Relaxed crystal structures

Li2ZnSi (F-43m), relaxed in LAK:
{"group": "F-43m", "cell": {"a": 6.036}, "sites": [["Li", "4a", 0, 0, 0], ["Si", "4b", 0.5, 0.5, 0.5], ["Zn", "4c", 0.25, 0.25, 0.25], ["Li", "4d", 0.75, 0.75, 0.75]]}

LiSnP (P63mc), relaxed in LAK:
{"group": "P6_3mc", "cell": {"a": 3.913, "c": 11.132}, "sites": [["Sn", "2a", 0, 0, 0], ["P", "2b", "1/3", "2/3", 0.1256], ["Li", "2b", "2/3", "1/3", 0.242]]}

LiCu2P (Fm-3m), relaxed in r2SCAN:
{"group": "Fm-3m", "cell": {"a": 5.713}, "sites": [["Li", "4b", 0.5, 0.5, 0.5], ["P", "4a", 0, 0, 0], ["Cu", "8c", 0.25, 0.25, 0.25]]}
